Relaxed structures from a DFT study of an O vacancy near the interface of amorphous SiO2 on amorphous InGaZnO4

They can include metastable forms and reference structures, such as a clean host or a free molecule. Learned potentials proposed many of the starting structures, and made any amorphous part.

A periodic cell (Ga20In20O149Si35Zn20, charge +1, net moment 1 μB), relaxed in r2SCAN:
244
Lattice="11 0 0 0 11 0 0 0 26.3236" pbc="T T T"
Si 9.312 10.1 0.151
O 4.702 10.277 0.154
O 7.617 9.969 0.252
O 6.71 1.892 0.369
O 9.76 0.547 0.601
O 4.627 3.726 0.553
Zn 0.445 5.764 0.609
O 1.609 7.434 0.554
Ga 6.264 0.17 0.723
Zn 8.807 2.155 0.662
O 2.138 2.47 0.708
O 1.972 10.344 0.753
In 5.414 5.777 0.869
O 9.535 5.991 1.018
O 10.015 8.987 1.14
O 6.596 7.487 1.193
Ga 0.889 8.749 1.814
Zn 2.952 3.868 1.922
In 8.596 7.546 1.886
In 1.708 0.956 2.097
O 1.043 4.7 2.211
O 8.985 3.223 2.257
O 6.078 0.004 2.546
O 4.303 5.418 2.63
O 2.938 8.541 2.816
Zn 4.695 9.472 2.752
Ga 10.649 3.603 2.883
O 3.443 0.041 3.147
O 6.073 3.054 3.096
O 0.139 7.471 3.087
O 0.743 10.179 3.143
O 0.336 1.951 3.289
Zn 3.305 6.843 3.415
O 3.054 2.653 3.474
In 4.868 1.49 3.633
Zn 7.85 2.477 3.6
O 8.33 8.598 3.637
Ga 5.592 4.672 3.802
Zn 7.327 10.224 3.888
Zn 0.757 5.847 3.989
O 6.999 5.825 4.021
Ga 2.312 9.911 4.134
O 8.394 0.755 4.427
O 10.359 4.506 4.541
O 5.698 9.067 4.462
In 10.611 0.578 4.68
In 10.089 8.22 4.747
O 2.458 6.092 4.923
Zn 6.949 7.579 4.965
Ga 2.621 2.16 5.223
O 1.781 0.512 5.333
O 4.796 4.493 5.444
In 8.421 5.04 5.429
O 7.374 3.204 5.585
O 2.768 8.956 5.647
O 4.38 1.648 5.73
O 10.739 9.83 5.821
O 8.688 7.063 5.895
O 0.249 6.97 6.079
Zn 4.785 9.014 6.171
O 1.936 3.539 6.296
Ga 3.219 4.968 6.284
O 10.238 1.858 6.355
Zn 10.92 3.691 6.394
In 8.129 1.404 6.522
Ga 1.934 7.514 6.514
Ga 5.74 3.539 6.757
O 6.2 7.853 7.004
O 8.115 10.421 7.185
In 1.944 10.481 7.224
O 9.489 4.816 7.316
O 3.077 6.383 7.435
Ga 10.034 6.689 7.508
Ga 4.527 0.95 7.613
O 6.182 1.801 7.575
Zn 9.997 9.854 7.631
O 4.255 10.13 7.621
O 6.673 4.933 7.659
O 4.085 3.856 7.879
Ga 7.506 8.826 7.891
O 2.745 1.3 7.997
O 1.616 8.611 8.124
O 9.218 8.162 8.334
Ga 2.425 3.042 8.415
Zn 10.449 1.688 8.478
O 8.556 2.248 8.499
Zn 5.713 6.579 8.47
O 0.308 10.976 8.499
Ga 8.008 4.062 8.649
O 0.587 3.302 8.733
O 0.395 6.203 8.773
In 2.315 6.982 9.408
Ga 6.751 1.491 9.452
O 4.36 7.647 9.524
O 6.85 9.189 9.582
O 4.978 0.763 9.656
Ga 10.806 4.73 9.663
In 4.758 9.634 9.797
O 6.629 3.324 9.915
Zn 4.828 4.086 9.856
O 8.975 4.933 9.964
Zn 0.923 9.672 10.025
O 3.107 3.024 10.213
O 6.311 6.152 10.448
O 3.518 5.542 10.571
O 7.648 0.711 10.839
O 2.839 10.151 10.756
In 8.367 9.642 10.937
O 10.311 10.365 10.886
In 3.145 1.151 11.038
O 1.396 8.023 11.083
O 0.552 4.998 11.33
Ga 7.948 5.869 11.255
Ga 4.785 6.742 11.346
O 9.771 2.525 11.421
Zn 2.37 4.272 11.524
O 8.972 7.335 11.68
In 7.742 2.646 11.846
Ga 10.582 0.917 11.878
O 1.276 1.641 11.992
O 4.77 8.531 12.045
O 5.694 2.501 12.331
In 0.15 6.933 12.363
Zn 10.57 3.858 12.61
O 7.607 4.643 12.588
In 2.703 8.954 12.755
O 7.587 9.501 12.86
O 3.601 1.121 13.099
O 4.578 5.744 13.08
O 9.923 0.076 13.446
O 2.196 6.883 13.384
Si 5.115 1.55 13.549
O 2.468 4.184 13.454
Ga 5.759 9.214 13.547
O 10.229 5.52 13.642
Zn 8.522 7.918 13.581
O 5.933 0.147 13.676
O 10.421 8.411 13.712
Zn 7.911 0.206 13.817
O 1.37 10.193 13.764
In 5.968 4.244 13.911
Si 3.122 5.641 13.899
In 1.899 2.067 14.023
O 8.212 2.117 14.019
O 10.849 2.711 14.145
Si 10.842 9.907 14.169
O 6.633 7.758 14.395
O 4.075 9.225 14.521
O 5.124 2.558 14.784
Si 9.461 2.572 14.985
Si 9.755 5.476 15.191
O 8.649 6.674 15.407
O 9.079 4.052 15.536
O 3.422 5.66 15.486
O 6.357 5.315 15.555
Si 6.994 6.75 15.631
O 10.374 10.043 15.731
O 2.102 2.053 15.997
O 0.034 5.71 16.132
Si 4.043 9.704 16.093
O 9.718 1.568 16.221
O 5.378 10.594 16.286
O 2.736 10.544 16.505
O 7.892 10.785 16.458
Si 9.5 0.028 16.667
Si 3.586 5.125 17.015
O 6.639 7.439 17.043
O 4.382 3.743 17.053
O 4.195 8.468 17.11
Si 2.462 1.024 17.157
Si 6.506 0.191 17.253
O 6.306 1.79 17.401
O 2.086 4.969 17.628
Si 0.571 5.532 17.635
Si 4.958 2.541 17.938
Si 5.247 7.511 17.879
O 3.783 1.43 18.025
O 4.457 6.113 17.968
O 1.252 0.949 18.226
O 9.905 10.784 18.201
O 0.556 7.017 18.29
O 10.582 4.566 18.487
O 6.466 10.534 18.735
Si 10.904 0.735 19.062
O 10.052 2.093 19.293
O 5.722 8.076 19.33
O 5.357 3.131 19.402
O 2.594 8.094 19.629
Si 1.131 7.4 19.735
Si 10.336 3.601 19.761
Si 5.857 9.602 19.903
O 4.331 9.967 20.331
O 3.127 4.098 20.397
O 0.267 0.07 20.48
O 0.15 8.437 20.496
Si 4.702 3.895 20.646
O 1.281 6.052 20.606
O 0.663 3.518 20.671
O 9.124 4.155 20.713
O 5.299 5.389 20.884
Si 3.325 8.831 20.88
Si 1.766 4.596 21.08
O 6.708 9.739 21.264
Si 0.603 9.754 21.338
O 2.174 9.596 21.72
O 4.051 7.673 21.777
O 4.923 3.03 21.997
Si 5.017 6.417 22.099
Si 8.812 3.986 22.289
O 7.506 3.077 22.527
O 6.469 6.977 22.506
O 1.92 4.684 22.681
O 10.828 9.84 22.734
O 6.055 0.847 22.799
Si 6.742 10.382 22.767
O 8.896 8.069 22.898
Si 6.076 2.441 22.953
O 10.128 3.405 23.027
O 8.549 5.424 23.071
O 8.323 10.642 23.067
O 4.365 5.55 23.34
Si 7.862 6.901 23.273
Si 9.425 9.526 23.418
Si 2.918 5.02 23.885
O 6.089 9.437 23.89
O 5.726 2.856 24.486
Si 10.558 3.391 24.592
O 2.34 6.29 24.734
O 0.726 2.295 24.807
O 2.961 3.648 24.772
O 7.606 6.944 24.89
O 9.678 9.538 25.007
O 2.975 0.867 25.146
O 2.847 9.035 25.067
O 10.905 4.879 25.2
Si 2.236 2.325 25.406
O 9.137 3.117 25.367
In 8.719 5.235 25.627
In 6.182 8.451 25.647
Si 2.767 7.522 25.692
Si 3.117 10.418 25.908
Si 5.923 3.196 26.048
O 4.33 7.236 26.129
O 6.859 4.536 26.247

A periodic cell (Ga20In20O149Si35Zn20, charge +1, net moment 1 μB), relaxed in r2SCAN:
244
Lattice="11 0 0 0 11 0 0 0 26.3236" pbc="T T T"
Si 9.376 10.071 0.088
O 7.683 9.879 0.213
O 4.723 10.223 0.22
O 6.797 1.816 0.344
O 9.776 0.536 0.484
O 4.722 3.644 0.519
Zn 0.565 5.678 0.544
O 1.653 7.416 0.568
Zn 8.879 2.152 0.679
O 2.185 2.483 0.718
Ga 6.371 0.113 0.753
In 5.458 5.647 0.848
O 2.063 10.376 0.798
O 9.657 5.924 0.91
O 10.139 9.032 1.107
O 6.748 7.306 1.299
In 8.932 7.505 1.869
Ga 0.976 8.751 1.872
Zn 2.895 3.854 2.036
In 1.813 1.017 2.189
O 1.039 4.711 2.232
Zn 4.417 9.547 2.235
O 8.979 3.221 2.252
O 6.077 10.698 2.486
O 4.284 5.3 2.587
O 2.822 8.488 2.804
Ga 10.621 3.646 2.929
O 10.935 7.496 3.075
O 5.984 2.722 3.184
O 0.791 10.215 3.159
O 3.462 10.988 3.192
O 0.344 1.987 3.305
Zn 6.421 7.413 3.414
O 3.082 2.555 3.501
Zn 3.572 6.891 3.502
Zn 7.868 2.508 3.629
O 8.133 8.46 3.562
Ga 5.478 4.379 3.759
O 6.895 5.585 3.867
In 5.018 1.095 4.027
Zn 0.72 5.917 4.038
Zn 7.361 10.205 3.977
Ga 2.321 9.905 4.198
O 8.489 0.757 4.373
O 10.281 4.591 4.517
In 10.641 0.581 4.684
In 9.902 8.173 4.826
O 2.479 6.135 4.863
O 5.855 10.505 5.147
Ga 2.593 2.222 5.247
O 1.824 0.522 5.394
O 4.758 4.513 5.434
O 7.32 3.155 5.566
In 8.044 5.175 5.645
O 2.905 8.959 5.645
O 10.702 9.796 5.756
O 4.316 1.858 5.941
O 0.274 6.984 6.035
O 8.673 7.072 6.071
Zn 4.972 9.186 6.224
O 10.224 1.864 6.341
O 1.869 3.592 6.3
Zn 10.801 3.732 6.264
Ga 3.179 5.002 6.264
In 8.091 1.339 6.494
Ga 1.962 7.558 6.474
Ga 5.613 3.434 6.738
O 6.141 7.915 7.091
O 8.215 10.412 7.247
O 9.448 4.788 7.314
In 2.019 10.505 7.294
O 3.074 6.411 7.417
O 6.667 4.884 7.546
Ga 10.041 6.675 7.49
O 6.189 1.761 7.623
Zn 10.076 9.812 7.635
O 4.18 10.162 7.726
Ga 4.511 0.97 7.755
O 4.055 3.908 7.91
Ga 7.557 8.79 7.859
O 1.569 8.613 8.073
O 2.729 1.329 8.16
Zn 10.46 1.699 8.412
Zn 5.627 6.627 8.437
O 9.268 8.161 8.391
O 8.552 2.223 8.485
Ga 2.402 3.094 8.455
O 0.334 10.986 8.491
Ga 8 4.039 8.611
O 0.393 6.167 8.742
O 0.578 3.286 8.81
In 2.272 7.005 9.384
Ga 6.803 1.492 9.467
O 4.301 7.681 9.553
O 6.87 9.207 9.565
O 5.012 0.776 9.734
Ga 10.771 4.726 9.668
In 4.788 9.643 9.843
O 6.634 3.34 9.894
Zn 4.832 4.119 9.88
O 8.937 4.949 9.936
Zn 0.917 9.717 10.05
O 3.127 3.068 10.251
O 6.247 6.132 10.394
O 3.462 5.576 10.566
O 2.829 10.168 10.774
O 7.675 0.74 10.888
In 8.379 9.643 10.908
O 10.303 10.409 10.877
In 3.125 1.175 11.016
O 1.364 8.048 11.064
Ga 7.904 5.9 11.203
O 0.518 5.037 11.331
Ga 4.739 6.764 11.323
O 9.761 2.587 11.427
Zn 2.336 4.304 11.525
O 8.935 7.357 11.652
In 7.735 2.714 11.838
Ga 10.558 0.967 11.856
O 1.259 1.67 11.982
O 4.771 8.555 12.04
O 5.693 2.547 12.331
In 0.126 6.961 12.35
Zn 10.565 3.898 12.631
O 7.572 4.707 12.569
In 2.695 8.982 12.745
O 7.571 9.523 12.83
O 3.593 1.155 13.08
O 4.552 5.773 13.065
O 9.916 0.117 13.429
O 2.177 6.92 13.382
Si 5.104 1.584 13.536
O 2.435 4.22 13.454
Ga 5.758 9.245 13.54
O 10.208 5.56 13.648
Zn 8.5 7.938 13.559
O 5.923 0.18 13.669
Zn 7.902 0.255 13.709
O 10.391 8.448 13.681
O 1.359 10.214 13.75
In 5.944 4.279 13.9
Si 3.1 5.671 13.891
In 1.889 2.09 14.006
O 8.201 2.154 14.005
Si 10.826 9.938 14.146
O 10.841 2.737 14.156
O 6.637 7.787 14.389
O 4.074 9.248 14.513
O 5.106 2.588 14.775
Si 9.445 2.592 14.984
Si 9.742 5.5 15.199
O 8.645 6.7 15.43
O 9.066 4.074 15.538
O 6.349 5.345 15.543
O 3.418 5.677 15.476
Si 6.99 6.778 15.627
O 10.374 10.067 15.711
O 2.121 2.084 15.977
O 0.032 5.714 16.132
Si 4.04 9.716 16.086
O 9.69 1.582 16.218
O 5.389 10.578 16.304
O 2.74 10.571 16.489
O 7.901 10.76 16.501
Si 9.502 0.037 16.663
O 4.414 3.759 17.039
Si 3.593 5.126 16.998
O 6.617 7.465 17.036
Si 2.477 1.054 17.134
O 4.162 8.472 17.099
Si 6.517 0.181 17.269
O 6.325 1.784 17.387
O 2.095 4.939 17.61
Si 0.589 5.522 17.625
Si 4.982 2.548 17.915
Si 5.223 7.523 17.867
O 3.8 1.447 18.006
O 4.442 6.121 17.963
O 1.272 0.994 18.209
O 9.943 10.793 18.189
O 0.603 7.005 18.281
O 10.601 4.566 18.492
O 6.465 10.55 18.768
Si 10.938 0.743 19.05
O 10.077 2.091 19.314
O 5.7 8.081 19.321
O 5.388 3.13 19.382
O 2.633 8.09 19.635
Si 1.172 7.392 19.726
Si 10.368 3.602 19.766
Si 5.864 9.592 19.916
O 3.16 4.077 20.411
O 4.349 9.971 20.373
O 0.33 0.063 20.455
O 0.18 8.429 20.472
Si 4.739 3.877 20.636
O 1.326 6.051 20.609
O 0.695 3.526 20.678
O 9.157 4.157 20.724
O 5.33 5.373 20.876
Si 3.352 8.816 20.898
Si 1.804 4.596 21.087
Si 0.633 9.743 21.314
O 6.719 9.665 21.284
O 2.19 9.563 21.74
O 4.087 7.655 21.789
O 4.981 3.002 21.977
Si 5.055 6.397 22.093
Si 8.857 3.927 22.291
O 7.565 2.996 22.507
O 6.515 6.942 22.496
O 1.967 4.698 22.691
O 10.829 9.836 22.693
O 6.069 0.783 22.772
Si 6.742 10.312 22.786
Si 6.122 2.377 22.923
O 8.947 7.998 22.875
O 10.182 3.347 23.008
O 8.57 5.353 23.113
O 8.322 10.566 23.095
O 4.424 5.528 23.343
Si 7.898 6.851 23.268
Si 9.453 9.466 23.391
Si 2.978 5.001 23.891
O 6.089 9.391 23.935
O 5.792 2.777 24.46
Si 10.643 3.332 24.566
O 0.814 2.24 24.784
O 3.028 3.627 24.767
O 2.443 6.261 24.784
O 7.646 6.907 24.89
O 9.739 9.441 24.974
O 0.013 4.822 25.141
O 2.894 9.015 25.096
O 3.064 0.861 25.157
Si 2.308 2.314 25.422
O 9.23 3.071 25.356
In 8.79 5.169 25.564
Si 2.833 7.506 25.737
In 6.28 8.374 25.687
Si 3.15 10.414 25.91
Si 6.008 3.115 26.015
O 6.943 4.464 26.201
O 4.407 7.243 26.22

A periodic cell (Ga20In20O149Si35Zn20), relaxed in r2SCAN:
244
Lattice="11 0 0 0 11 0 0 0 26.3236" pbc="T T T"
Si 9.288 10.037 0.115
O 4.822 10.304 0.098
O 6.799 1.854 0.231
O 7.604 9.887 0.237
O 9.734 0.506 0.44
Zn 8.871 2.14 0.538
O 4.698 3.636 0.508
Zn 0.499 5.727 0.527
O 1.542 7.458 0.468
Ga 6.32 0.172 0.8
O 2.158 2.517 0.752
In 5.377 5.668 0.835
O 2.087 10.401 0.803
O 9.578 5.939 0.898
O 10.013 9.006 1.172
O 6.656 7.373 1.284
In 8.788 7.452 1.94
Ga 0.865 8.702 1.891
Zn 2.952 3.856 2.041
In 1.924 0.969 2.22
O 9.019 3.156 2.177
O 1.036 4.73 2.197
O 6.569 0.326 2.569
O 4.318 5.297 2.624
Ga 10.67 3.57 2.851
O 2.393 8.185 2.916
O 10.73 7.399 3.069
Zn 5.957 7.903 3.059
Zn 7.786 2.076 3.183
O 0.78 10.206 3.186
O 3.546 10.905 3.173
O 0.419 1.965 3.277
O 6.018 2.828 3.285
O 3.134 2.545 3.502
Zn 3.739 7.011 3.601
O 7.976 8.439 3.655
Ga 5.567 4.482 3.814
Zn 0.837 5.95 3.879
In 5.015 1.109 3.974
O 7.012 5.648 3.994
Ga 2.443 9.706 3.98
Zn 7.422 10.256 3.992
O 8.597 0.764 4.426
O 10.427 4.489 4.498
In 10.733 0.585 4.692
In 9.919 8.188 4.814
O 2.499 6.162 4.881
Ga 2.637 2.22 5.243
O 5.958 10.616 5.196
In 8.496 4.827 5.315
Zn 6.803 7.173 5.285
O 1.801 0.598 5.448
O 4.821 4.616 5.491
O 2.893 9.012 5.641
O 7.305 3.184 5.75
O 10.608 9.808 5.793
O 8.661 6.875 5.883
O 4.343 1.884 5.955
O 0.254 7.008 6.043
Zn 4.903 9.31 6.102
O 1.944 3.598 6.331
Ga 3.204 5.032 6.258
O 10.24 1.87 6.372
Zn 10.956 3.672 6.37
Ga 1.969 7.565 6.432
In 8.092 1.357 6.472
Ga 5.676 3.516 6.782
O 6.183 7.957 6.975
O 9.503 4.761 7.292
In 2.026 10.528 7.251
O 3.074 6.433 7.419
O 8.197 10.51 7.435
Ga 10.043 6.624 7.46
Ga 4.528 0.996 7.725
O 6.19 1.787 7.676
O 6.605 4.97 7.723
Zn 10.071 9.824 7.665
O 4.222 10.177 7.712
O 4.076 3.927 7.947
Ga 7.527 8.873 7.915
O 1.592 8.636 8.064
O 2.76 1.315 8.245
O 9.216 8.115 8.248
Zn 10.449 1.694 8.419
Zn 5.642 6.584 8.45
O 8.562 2.255 8.509
Ga 2.442 3.098 8.463
O 0.348 10.991 8.503
Ga 7.999 4.064 8.605
O 0.604 3.297 8.79
O 0.386 6.19 8.751
In 2.29 7.024 9.358
Ga 6.832 1.489 9.463
O 4.357 7.676 9.505
O 6.854 9.121 9.616
Ga 10.786 4.729 9.659
O 5.035 0.754 9.776
In 4.768 9.65 9.831
O 6.665 3.326 9.95
Zn 4.872 4.129 9.874
O 8.953 4.967 9.931
Zn 0.93 9.716 10.015
O 3.151 3.097 10.277
O 6.249 6.114 10.47
O 3.448 5.621 10.578
O 2.824 10.161 10.775
O 7.685 0.719 10.898
In 8.366 9.646 10.943
O 10.302 10.373 10.878
In 3.132 1.177 10.971
O 1.365 8.05 11.054
Ga 7.917 5.881 11.227
O 0.521 5.03 11.33
Ga 4.741 6.767 11.341
O 9.765 2.571 11.428
Zn 2.35 4.328 11.532
O 8.938 7.354 11.662
Ga 10.557 0.946 11.839
In 7.74 2.705 11.837
O 1.258 1.644 11.963
O 4.753 8.552 12.04
In 0.125 6.961 12.334
O 5.704 2.552 12.36
Zn 10.57 3.889 12.621
O 7.606 4.692 12.605
In 2.675 8.989 12.729
O 7.564 9.508 12.862
O 3.587 1.148 13.056
O 4.543 5.761 13.082
O 9.905 0.108 13.421
O 2.169 6.921 13.376
Si 5.089 1.574 13.537
O 2.422 4.219 13.467
Ga 5.739 9.236 13.542
O 10.221 5.556 13.642
Zn 8.496 7.922 13.57
O 5.91 0.171 13.663
Zn 7.889 0.251 13.728
O 10.392 8.441 13.686
O 1.35 10.217 13.762
In 5.936 4.257 13.895
Si 3.087 5.674 13.896
In 1.885 2.068 13.988
O 8.196 2.146 14.018
O 10.839 2.73 14.148
Si 10.816 9.935 14.146
O 6.6 7.767 14.389
O 4.05 9.248 14.507
O 5.069 2.57 14.783
Si 9.447 2.591 14.981
Si 9.739 5.501 15.184
O 8.625 6.692 15.399
O 9.075 4.074 15.537
O 6.339 5.319 15.545
O 3.391 5.708 15.484
Si 6.969 6.758 15.618
O 10.354 10.067 15.711
O 2.064 2.043 15.97
O 0.013 5.745 16.132
Si 4.022 9.711 16.08
O 9.693 1.588 16.221
O 5.364 10.587 16.279
O 2.718 10.548 16.508
O 7.881 10.782 16.47
Si 9.484 0.044 16.657
O 4.36 3.765 17.016
Si 3.565 5.147 17
O 6.617 7.441 17.035
Si 2.442 1.035 17.139
O 4.17 8.467 17.088
Si 6.492 0.199 17.238
O 6.293 1.8 17.351
O 2.068 4.971 17.617
Si 0.559 5.545 17.627
Si 4.949 2.558 17.885
Si 5.224 7.522 17.866
O 3.773 1.45 17.989
O 4.433 6.124 17.966
O 1.25 0.968 18.234
O 9.906 10.799 18.188
O 0.559 7.024 18.293
O 10.569 4.574 18.473
O 6.442 10.565 18.731
Si 10.899 0.743 19.062
O 10.047 2.102 19.305
O 5.371 3.151 19.339
O 5.702 8.099 19.311
O 2.599 8.126 19.616
Si 1.151 7.404 19.732
Si 10.336 3.617 19.755
Si 5.855 9.618 19.897
O 3.13 4.039 20.378
O 4.337 9.986 20.35
O 0.253 0.057 20.476
O 0.159 8.421 20.503
Si 4.714 3.882 20.601
O 1.341 6.052 20.588
O 0.669 3.534 20.652
O 9.135 4.196 20.706
O 5.264 5.393 20.828
Si 3.327 8.845 20.881
Si 1.792 4.586 21.07
O 6.733 9.736 21.24
Si 0.598 9.746 21.341
O 2.171 9.604 21.719
O 4.049 7.674 21.76
O 4.988 3.002 21.925
Si 5.016 6.411 22.059
Si 8.84 3.975 22.282
O 6.487 6.948 22.414
O 7.569 3.014 22.478
O 1.957 4.681 22.669
O 10.822 9.812 22.736
O 6.077 0.814 22.793
Si 6.75 10.342 22.764
Si 6.12 2.413 22.905
O 8.902 8.012 22.863
O 10.191 3.422 22.972
O 8.518 5.389 23.11
O 8.33 10.589 23.087
O 4.398 5.538 23.306
Si 7.825 6.891 23.265
Si 9.425 9.459 23.418
O 6.096 9.357 23.842
Si 2.945 5.046 23.879
O 5.76 2.888 24.407
Si 10.638 3.407 24.538
O 2.403 6.356 24.681
O 0.798 2.313 24.796
O 2.985 3.706 24.803
O 7.532 6.951 24.872
O 9.664 9.387 25.004
O 10.979 4.898 25.113
O 2.928 9.079 25.103
O 3.062 0.923 25.192
O 9.2 3.139 25.281
Si 2.292 2.363 25.459
In 8.729 5.229 25.532
Si 2.776 7.562 25.702
In 6.139 8.479 25.684
Si 5.986 3.156 25.98
Si 3.208 10.464 25.958
O 6.894 4.521 26.199
O 4.34 7.232 26.185

A periodic cell (Ga20In20O149Si35Zn20, charge +2), relaxed in r2SCAN:
244
Lattice="11 0 0 0 11 0 0 0 26.3236" pbc="T T T"
Si 9.516 10.095 0.111
O 4.779 10.195 0.118
O 6.871 1.785 0.344
O 7.844 9.951 0.27
Zn 0.663 5.554 0.43
O 10.058 0.531 0.648
O 2.144 2.247 0.592
O 4.743 3.572 0.555
O 1.78 7.318 0.594
Ga 6.415 0.088 0.744
Zn 8.906 2.135 0.7
O 2.13 10.219 0.669
O 9.749 5.864 0.827
In 5.542 5.599 0.897
O 10.296 8.986 1.022
O 6.857 7.271 1.327
In 1.073 0.752 1.656
In 9.095 7.482 1.763
Zn 2.881 3.575 1.899
Ga 1.102 8.6 1.896
O 1.133 4.574 2.057
Zn 4.234 9.799 2.105
O 9.064 3.159 2.28
O 6.036 10.637 2.441
O 4.288 5.377 2.529
O 2.911 8.534 2.791
Ga 10.736 3.626 2.881
O 3.357 0.22 3.12
O 10.998 7.42 3.052
O 0.763 10.131 3.075
O 0.478 1.948 3.238
O 6.01 2.674 3.208
Zn 3.29 6.774 3.307
Zn 6.907 7.157 3.4
O 8.246 8.526 3.438
Zn 7.872 2.613 3.685
O 3.397 3.043 3.694
Ga 5.114 4.193 3.78
O 6.736 5.416 3.903
Zn 7.373 10.232 3.942
In 5.038 1.052 4.035
Zn 0.679 5.904 4.229
Ga 2.311 10.111 4.164
O 8.491 0.781 4.365
O 10.431 4.482 4.491
In 10.64 0.678 4.713
In 9.948 8.235 4.776
O 2.484 6.173 4.894
O 5.811 10.382 5.061
Ga 2.643 2.309 5.218
O 1.809 0.634 5.372
O 4.803 4.607 5.546
O 7.287 3.126 5.63
O 2.849 9.074 5.598
O 10.735 9.852 5.717
In 7.8 5.202 5.766
O 8.672 7.04 5.877
O 4.335 1.846 5.961
O 0.276 7.03 6.003
O 1.879 3.622 6.337
Zn 10.778 3.742 6.316
Ga 3.19 5.033 6.327
Zn 4.937 9.189 6.271
O 10.203 1.881 6.379
Ga 1.98 7.623 6.445
In 8.086 1.354 6.536
Ga 5.567 3.397 6.783
O 6.139 7.9 7.089
O 8.212 10.4 7.186
O 9.384 4.816 7.28
In 1.987 10.538 7.276
O 3.088 6.483 7.418
Ga 10.016 6.656 7.421
O 6.624 4.877 7.612
Zn 10.073 9.797 7.606
O 6.166 1.735 7.676
Ga 4.478 0.968 7.813
O 4.156 10.163 7.755
Ga 7.523 8.825 7.871
O 4.027 3.91 7.952
O 1.54 8.637 8.033
O 2.693 1.336 8.169
O 9.233 8.133 8.279
Zn 10.428 1.696 8.484
O 8.531 2.234 8.523
Ga 2.359 3.102 8.464
Zn 5.589 6.666 8.481
O 0.299 10.983 8.491
Ga 7.966 4.037 8.669
O 0.379 6.166 8.682
O 0.529 3.307 8.802
In 2.234 7.042 9.374
Ga 6.754 1.506 9.522
O 4.266 7.714 9.576
O 6.862 9.257 9.571
Ga 10.747 4.766 9.665
O 4.962 0.79 9.78
O 6.598 3.354 9.93
Zn 4.791 4.13 9.913
O 8.915 4.989 9.942
In 4.762 9.663 9.903
Zn 0.884 9.762 10.085
O 3.075 3.081 10.264
O 6.219 6.165 10.411
O 3.431 5.6 10.563
O 2.79 10.189 10.805
O 7.63 0.758 10.929
O 10.262 10.457 10.886
O 1.322 8.067 11.05
In 8.34 9.684 10.969
In 3.082 1.198 11.056
Ga 7.877 5.926 11.223
O 0.486 5.072 11.328
Ga 4.705 6.781 11.343
O 9.725 2.609 11.446
Zn 2.301 4.335 11.53
O 8.9 7.394 11.661
Ga 10.523 0.996 11.9
In 7.707 2.72 11.895
O 1.223 1.701 12.006
O 4.755 8.585 12.052
O 5.658 2.566 12.352
In 0.102 6.99 12.36
Zn 10.537 3.926 12.637
O 7.543 4.729 12.584
In 2.678 9.006 12.771
O 7.555 9.551 12.89
O 3.562 1.173 13.108
O 4.525 5.793 13.069
O 2.158 6.947 13.388
O 9.885 0.132 13.461
O 2.4 4.25 13.458
Si 5.074 1.603 13.561
Zn 8.481 7.948 13.584
Ga 5.738 9.259 13.57
O 5.893 0.2 13.697
O 10.183 5.585 13.653
O 10.373 8.468 13.695
Zn 7.871 0.266 13.825
O 1.336 10.238 13.752
In 5.913 4.302 13.921
Si 3.076 5.694 13.901
In 1.864 2.129 14.026
O 8.178 2.175 14.047
O 10.815 2.763 14.164
Si 10.809 9.957 14.165
O 6.605 7.774 14.385
O 4.058 9.252 14.535
O 5.08 2.61 14.796
Si 9.431 2.62 15.012
Si 9.732 5.527 15.211
O 8.63 6.725 15.44
O 3.417 5.68 15.48
O 9.061 4.103 15.565
O 6.344 5.348 15.567
Si 6.972 6.788 15.636
O 10.382 10.085 15.736
O 2.132 2.123 15.988
O 0.031 5.745 16.13
Si 4.027 9.727 16.108
O 9.692 1.605 16.239
O 5.39 10.571 16.322
O 2.733 10.598 16.491
O 7.902 10.78 16.48
Si 9.504 0.057 16.678
Si 3.594 5.126 17.004
O 6.595 7.491 17.034
Si 2.474 1.081 17.137
O 4.428 3.769 17.064
O 4.138 8.49 17.131
Si 6.521 0.179 17.278
O 6.324 1.78 17.403
O 2.093 4.925 17.603
Si 0.597 5.532 17.617
Si 4.985 2.548 17.932
Si 5.208 7.533 17.876
O 3.794 1.457 18.022
O 4.431 6.13 17.97
O 1.253 1.026 18.191
O 9.926 10.815 18.21
O 0.643 7.01 18.282
O 10.598 4.586 18.485
O 6.5 10.536 18.773
Si 10.936 0.768 19.053
O 10.07 2.111 19.331
O 5.709 8.071 19.332
O 5.395 3.114 19.407
Si 1.205 7.399 19.726
O 2.681 8.069 19.653
Si 10.366 3.626 19.759
Si 5.895 9.58 19.921
O 0.372 0.095 20.45
O 3.173 4.12 20.401
O 0.217 8.461 20.44
O 4.388 9.966 20.395
Si 4.743 3.875 20.647
O 1.324 6.077 20.645
O 0.693 3.554 20.675
O 9.146 4.189 20.708
O 5.377 5.354 20.905
Si 3.395 8.804 20.911
Si 1.811 4.613 21.084
O 6.752 9.635 21.295
Si 0.682 9.764 21.287
O 2.23 9.565 21.737
O 4.126 7.645 21.817
O 4.934 2.989 21.999
Si 5.093 6.383 22.113
Si 8.834 3.934 22.263
O 7.513 3.051 22.498
O 6.547 6.934 22.546
O 6.087 0.775 22.749
O 1.991 4.671 22.693
O 10.88 9.848 22.666
Si 6.793 10.319 22.776
Si 6.1 2.369 22.917
O 10.131 3.272 22.96
O 8.984 8.03 22.953
O 8.373 10.613 23.045
O 8.616 5.358 23.133
Si 7.941 6.863 23.302
O 4.457 5.495 23.355
Si 9.504 9.526 23.371
Si 3.03 4.907 23.881
O 6.204 9.412 23.978
O 5.795 2.718 24.479
Si 10.649 3.231 24.491
O 0.821 2.127 24.654
O 3.071 3.495 24.708
O 2.508 6.1 24.876
O 7.704 6.889 24.931
O 9.843 9.634 24.946
O 3.061 0.722 24.986
O 2.996 8.867 25.011
O 0.029 4.717 25.058
Si 2.319 2.174 25.286
O 9.27 2.953 25.345
In 8.829 5.088 25.515
Si 2.941 7.396 25.739
In 6.348 8.351 25.706
Si 3.211 10.303 25.767
Si 6.027 3.066 26.026
O 6.972 4.412 26.198
O 4.522 7.18 26.208
